Relaxed surfaces of YN3Mg3 (P63/mmc)

Miller indices refer to the conventional cell with roughly a = 3.5 Å, c = 17.1 Å. A slab's termination, or an adsorbate's site, needn't be the most stable one. Unless it was free, the lattice is the bulk crystal's, which may come from another functional.

A (0001) slab (6 Mg, 6 N and 2 Y atoms), relaxed in r2SCAN with the first 6 atoms held:
14
Lattice="3.4634 0 0 -1.7317 2.9994 0 0 0 30.9285" pbc="T T F"
Mg 1.732 1 12.372
N 1.732 1 14.434
Mg 0 2 14.434
Mg 1.732 1 16.495
N 0 2 17.445
Y 0 0 18.856
Mg 0 2 7.61
N 1.732 1 8.528
Y 0 0 9.993
N 0 2 11.348
N 1.732 1 20.202
Mg 0 2 21.245
N 0 2 23.286
Mg 1.732 1 23.615
